Relaxed structures from a DFT study of anatase TiO2 with 1 Ba for Ti and 2 Ta for Ti in 16 formula units; lowest arrangement found, stress-free

They can include metastable forms, forms that only their symmetry keeps from distorting, and reference structures, such as a clean host or a free molecule. Many lattices were held, and may come from another functional. Learned potentials proposed many of the starting structures, and made any amorphous part.

A crystal, started in the anatase structure (1 Ba, 32 O, 2 Ta and 13 Ti atoms), loosely relaxed in PBEsol with the lattice free:
48
Lattice="7.5645 0.0013 0.0134 0.0012 7.5951 -0.0534 0.0177 -0.0592 10.2636" pbc="T T T"
Ti 0.074 3.828 0.084
O 0.03 1.826 0.554
O 0.037 5.731 0.556
O 3.769 5.953 0.822
O 3.752 1.263 0.886
O 0.015 3.778 2.09
O 7.515 7.566 2.104
O 3.741 3.679 2.449
Ta 7.548 1.857 2.641
Ti 7.544 5.712 2.606
Ta 3.76 5.533 2.749
Ti 3.763 1.634 2.838
O 3.805 7.509 2.957
O 1.853 1.843 3.134
O 5.676 1.899 3.13
O 5.712 5.602 3.086
O 1.819 5.656 3.09
O 7.542 5.746 4.641
O 7.545 1.887 4.675
O 3.762 1.895 4.813
O 3.766 5.642 4.769
Ti 1.874 1.934 5.2
Ti 5.62 1.941 5.204
Ti 1.817 5.743 5.159
Ti 5.67 5.741 5.168
O 1.922 3.805 5.44
O 5.652 3.804 5.437
O 1.836 0.008 5.594
O 5.673 0.009 5.604
O 1.929 1.877 7.129
O 5.686 1.883 7.14
O 1.89 5.764 7.087
O 5.721 5.758 7.095
O 0.066 3.825 7.226
Ti 2.047 3.842 7.44
Ti 5.947 3.831 7.422
Ti 1.89 0.026 7.616
Ti 5.708 0.024 7.617
O 3.799 3.861 7.709
O 3.8 0.038 8.115
O 7.577 0.061 8.177
O 1.552 3.774 9.331
O 6.197 3.785 9.373
O 1.874 7.434 9.598
O 5.721 7.441 9.621
Ti 3.794 7.397 10.027
Ti 7.582 7.496 10.14
Ba 3.891 3.469 10.182

A crystal, started in the anatase structure (1 Ba, 32 O, 2 Ta and 13 Ti atoms), loosely relaxed in PBEsol with the lattice free:
48
Lattice="7.5681 0.0023 -0.0254 0.0018 7.5945 0.0319 -0.0341 0.0324 10.2613" pbc="T T T"
Ti 3.768 0.023 0.003
Ti 3.703 3.79 0.163
O 3.745 1.869 0.605
O 3.741 5.747 0.596
O 0.007 1.599 0.887
O 0.038 6.265 0.892
O 3.81 0.015 2.096
O 3.745 3.803 2.143
O 0.014 3.88 2.503
Ti 3.782 1.895 2.616
Ti 3.757 5.747 2.591
Ta 0.006 2.024 2.819
Ti 0.048 5.929 2.803
O 7.521 0.052 2.972
O 1.946 1.906 3.148
O 5.62 1.963 3.134
O 1.942 5.747 3.14
O 5.637 5.702 3.125
O 3.795 1.835 4.694
O 3.775 5.695 4.689
O -0.004 1.927 4.829
O 0.02 5.664 4.809
Ta 5.682 5.663 5.145
Ti 1.959 1.826 5.214
Ti 5.652 1.847 5.191
Ti 1.923 5.636 5.181
O 1.847 3.779 5.474
O 5.693 3.759 5.48
O 1.921 7.565 5.62
O 5.676 7.576 5.613
O 1.883 1.82 7.135
O 5.597 1.813 7.139
O 1.836 5.708 7.144
O 5.639 5.707 7.168
O 3.711 3.769 7.26
Ti 5.381 3.739 7.508
Ti 1.723 3.761 7.475
Ti 1.881 7.549 7.645
O 7.537 3.731 7.721
Ti 5.589 7.575 7.713
O 7.541 7.558 8.144
O 3.744 7.515 8.187
O 2.228 3.802 9.365
O 5.14 3.786 9.418
O 1.901 0.116 9.677
O 5.607 0.105 9.667
Ti -0.005 0.14 10.083
Ba 7.463 4.019 10.206

A crystal, started in the anatase structure (1 Ba, 32 O, 2 Ta and 13 Ti atoms), loosely relaxed in PBEsol with the lattice free:
48
Lattice="7.5671 -0.0015 -0.0133 -0.0017 7.5939 0.025 -0.0156 0.0241 10.2622" pbc="T T T"
Ti 3.784 0.016 0
Ti 3.884 3.784 0.161
O 3.847 1.863 0.603
O 3.823 5.742 0.59
O 7.552 1.593 0.864
O 7.554 6.253 0.859
O 3.716 0.01 2.095
O 3.744 3.798 2.136
O 7.494 3.875 2.475
Ti 3.736 1.891 2.611
Ti 3.713 5.742 2.585
Ta 7.522 2.019 2.796
Ti 7.555 5.923 2.771
O 7.51 0.046 2.97
O 1.902 1.938 3.13
O 5.575 1.922 3.146
O 1.892 5.71 3.118
O 5.591 5.726 3.128
O 3.741 1.838 4.69
O 3.724 5.691 4.681
O 7.528 1.922 4.806
O 7.536 5.668 4.779
Ta 5.614 5.658 5.148
Ti 1.869 1.828 5.211
Ti 5.56 1.843 5.188
Ti 1.847 5.633 5.161
O 1.847 3.783 5.451
O 5.7 3.752 5.482
O 1.863 7.564 5.613
O 5.606 7.573 5.604
O 1.939 1.831 7.127
O 5.635 1.808 7.138
O 1.874 5.706 7.139
O 3.845 3.806 7.236
O 5.706 5.712 7.162
Ti 2.161 3.775 7.433
Ti 5.807 3.722 7.537
Ti 1.917 7.55 7.629
O -0.002 3.725 7.744
Ti 5.628 7.568 7.708
O 3.766 7.51 8.178
O 0.004 7.572 8.153
O 2.443 3.774 9.38
O 5.347 3.782 9.391
O 1.929 0.097 9.692
O 5.636 0.092 9.655
Ti 0.012 0.128 10.077
Ba 0.152 3.996 10.225

A crystal, started in the anatase structure (1 Ba, 32 O, 2 Ta and 13 Ti atoms), loosely relaxed in PBEsol with the lattice free:
48
Lattice="7.5881 -0.0016 -0.0487 -0.0017 7.5682 -0.0029 -0.0535 -0.0054 10.2769" pbc="T T T"
O 3.884 1.875 0.012
O 0.068 1.861 0.447
O 0.105 5.674 0.424
O 3.787 4.117 1.637
O 3.81 7.01 1.67
O 7.494 3.805 1.926
O 7.491 7.49 1.961
Ti 7.459 1.828 2.378
Ba 3.554 1.756 2.493
Ti 7.555 5.679 2.606
Ti 3.756 5.57 2.697
O 1.822 5.618 3.147
O 5.682 5.597 3.159
O 5.951 1.883 3.399
O 1.288 1.888 3.451
O 7.555 5.722 4.622
O 3.753 5.682 4.699
O 3.683 1.931 5.021
Ti 5.656 5.699 5.144
Ti 1.845 5.709 5.21
Ta 5.541 1.894 5.335
Ti 1.651 1.9 5.414
O 7.503 1.919 5.513
O 1.845 3.84 5.698
O 5.633 3.854 5.678
O 1.858 7.549 5.692
O 5.616 7.526 5.656
O 1.85 5.699 7.235
O 5.718 5.703 7.223
O 5.623 1.899 7.345
O 1.884 1.906 7.365
Ti 1.917 3.846 7.636
Ti 1.913 0.035 7.705
Ti 5.658 3.886 7.673
Ti 5.692 0.009 7.755
O 3.78 0.011 8.006
O 3.782 3.757 7.997
O -0.005 0.001 8.188
O -0.013 3.834 8.164
O 1.866 3.72 9.687
O 5.719 3.762 9.654
O 5.727 7.522 9.671
O 1.858 7.558 9.709
O 3.794 5.595 9.795
Ti 3.792 3.62 10.034
Ti 3.789 7.276 9.997
Ta 0.011 3.791 10.203
Ti 0.025 7.507 10.158

A crystal, started in the anatase structure (1 Ba, 32 O, 2 Ta and 13 Ti atoms), relaxed in PBEsol with the lattice free:
48
Lattice="7.5966 -0.0019 0.0615 -0.0021 7.5734 0.0051 0.0697 0.0076 10.2382" pbc="T T T"
Ta 7.557 3.796 0.077
Ba 3.521 7.474 0.109
Ti 7.448 0.018 0.267
O 7.475 1.936 0.679
O 7.48 5.661 0.656
O 3.812 2.26 0.935
O 3.825 5.159 0.91
O 0.119 3.805 2.111
O 0.1 0.01 2.168
O 3.913 0.013 2.572
Ti 0.104 1.919 2.719
Ti 0.104 5.687 2.729
Ti 3.881 1.767 2.83
Ti 3.875 5.427 2.864
O 3.886 3.746 3.054
O 1.935 1.887 3.153
O 5.814 1.917 3.195
O 1.941 5.689 3.151
O 5.807 5.663 3.198
O 0.066 1.974 4.679
O 0.068 5.714 4.679
O 3.859 1.892 4.843
O 3.858 5.725 4.859
Ti 1.988 1.96 5.142
Ti 5.767 1.988 5.107
Ti 5.764 5.72 5.109
Ti 1.992 5.748 5.15
O 1.955 0.048 5.466
O 5.703 0.045 5.497
O 1.937 3.836 5.604
O 5.796 3.838 5.633
O 1.905 1.975 7.133
O 1.933 5.697 7.145
O 5.718 1.991 7.171
O 5.684 5.679 7.186
O 7.574 0.032 7.329
Ti 1.709 0.056 7.423
Ta 5.61 0.054 7.52
Ti 1.934 3.837 7.564
Ti 5.73 3.837 7.628
O 3.749 0.068 7.817
O 3.832 3.815 8.132
O 7.639 3.856 8.222
O 1.324 0.052 9.392
O 6.015 0.036 9.455
O 1.9 3.766 9.704
O 5.761 3.757 9.69
Ti 3.837 3.721 10.134

A crystal, started in the anatase structure (1 Ba, 32 O, 2 Ta and 13 Ti atoms), relaxed in r2SCAN+rVV10 with the lattice free:
48
Lattice="7.607 -0.0066 0.1144 -0.0068 7.5717 0.0017 0.1413 0.003 10.2025" pbc="T T T"
Ta 7.547 3.792 0.127
Ba 3.351 7.446 0.165
Ti 7.358 0.019 0.333
O 7.423 1.939 0.738
O 7.439 5.651 0.704
O 3.841 2.235 0.938
O 3.87 5.152 0.919
O 0.207 3.806 2.106
O 0.162 0.01 2.156
O 4.029 0.003 2.587
Ti 0.172 1.923 2.711
Ti 0.167 5.683 2.72
Ti 3.969 1.756 2.835
Ti 3.956 5.414 2.867
O 2.006 1.864 3.139
O 3.955 3.736 3.063
O 2.011 5.704 3.132
O 5.886 1.924 3.226
O 5.878 5.643 3.227
O 0.121 1.972 4.661
O 0.12 5.714 4.661
O 3.919 1.886 4.855
O 3.915 5.716 4.865
Ti 2.051 1.957 5.127
Ti 5.828 1.978 5.139
Ti 2.053 5.748 5.134
Ti 5.821 5.722 5.14
O 2.003 0.047 5.45
O 5.736 0.04 5.525
O 1.999 3.835 5.585
O 5.862 3.832 5.655
O 1.926 1.973 7.117
O 1.974 5.698 7.134
O 5.772 1.98 7.201
O 5.711 5.678 7.213
O 7.586 0.009 7.333
Ti 1.7 0.057 7.398
Ti 1.99 3.837 7.543
Ta 5.612 0.051 7.564
Ti 5.793 3.833 7.643
O 3.758 0.076 7.825
O 3.887 3.8 8.121
O 7.711 3.861 8.242
O 1.271 0.071 9.35
O 5.987 0.025 9.493
O 5.826 3.739 9.686
O 1.958 3.759 9.695
Ti 3.906 3.7 10.12

A crystal, started in the anatase structure (1 Ba, 32 O, 2 Ta and 13 Ti atoms), relaxed in LDA with the lattice free:
48
Lattice="7.5335 -0.0034 0.0989 -0.0035 7.5054 0.0018 0.1202 0.0031 10.1522" pbc="T T T"
Ta 7.475 3.76 0.114
Ba 3.393 7.398 0.144
Ti 7.329 0.017 0.319
O 7.368 1.917 0.723
O 7.379 5.609 0.699
O 3.788 2.228 0.94
O 3.803 5.111 0.916
O 0.175 3.77 2.093
O 0.159 0.01 2.151
O 3.94 7.501 2.565
Ti 0.146 1.903 2.695
Ti 0.145 5.637 2.703
Ti 3.9 1.754 2.82
Ti 3.895 5.39 2.851
O 3.921 3.705 3.034
O 1.967 1.864 3.129
O 1.972 5.639 3.126
O 5.81 1.89 3.193
O 5.804 5.614 3.195
O 0.103 1.953 4.639
O 0.104 5.663 4.64
O 3.864 1.876 4.818
O 3.863 5.667 4.831
Ti 2.001 1.938 5.1
Ti 5.749 1.96 5.097
Ti 2.006 5.689 5.106
Ti 5.747 5.668 5.099
O 1.97 0.046 5.425
O 5.678 0.044 5.482
O 1.957 3.801 5.557
O 5.792 3.801 5.611
O 1.913 1.956 7.079
O 5.694 1.971 7.14
O 1.95 5.646 7.091
O 5.65 5.626 7.15
O 7.521 0.022 7.303
Ti 1.72 0.054 7.363
Ta 5.578 0.052 7.506
Ti 1.962 3.802 7.507
Ti 5.726 3.801 7.59
O 3.715 0.07 7.789
O 3.836 3.777 8.073
O 7.615 3.826 8.187
O 1.29 0.054 9.305
O 5.95 0.027 9.429
O 1.924 3.722 9.626
O 5.747 3.712 9.628
Ti 3.843 3.677 10.058

A crystal, started in the anatase structure (1 Ba, 32 O, 2 Ta and 13 Ti atoms), loosely relaxed in PBEsol with the lattice free:
48
Lattice="7.577 -0.0034 -0.0553 -0.0028 7.5762 0.0504 -0.062 0.0619 10.2519" pbc="T T T"
Ti 0.028 3.863 0.06
Ti 3.749 3.873 0.069
Ti 3.569 0.06 0.243
Ta 7.461 0.055 0.16
O 1.836 0.11 0.408
O 3.763 1.999 0.546
O 7.551 2.012 0.524
O 7.535 5.691 0.532
O 3.776 5.716 0.56
O 0.064 3.85 2.136
O 3.789 3.85 2.09
O 7.546 0.045 2.178
O 3.809 0.051 2.198
Ti 3.8 1.99 2.471
Ti 0.098 2.021 2.569
Ti 3.829 5.751 2.568
Ti 0.067 5.724 2.665
O 5.701 1.891 2.852
O 5.705 5.73 2.885
O 1.927 1.987 3.002
O 1.927 5.712 3.046
O 3.772 1.884 4.55
O 0.093 1.901 4.559
O 0.077 5.689 4.59
O 3.795 5.702 4.575
O 5.767 3.76 4.678
Ti 5.716 5.494 4.842
Ta 5.712 1.808 4.869
Ti 1.94 1.954 5.078
Ti 1.951 5.674 5.066
O 5.768 7.521 5.213
O 1.976 3.816 5.583
O 1.959 7.597 5.584
O 5.646 2.207 6.8
O 5.664 5.118 6.795
O 1.747 1.955 7.066
O 1.761 5.659 7.129
Ti 1.722 7.599 7.532
Ti 1.828 3.815 7.694
Ba 5.386 7.38 7.692
Ti 5.612 3.713 7.854
O -0.033 3.737 8.323
O 3.672 3.751 8.258
O 0.219 0.056 8.537
O 3.128 0.072 8.541
O 5.61 3.942 9.803
O 1.829 3.958 9.805
O 5.535 0.172 10.121
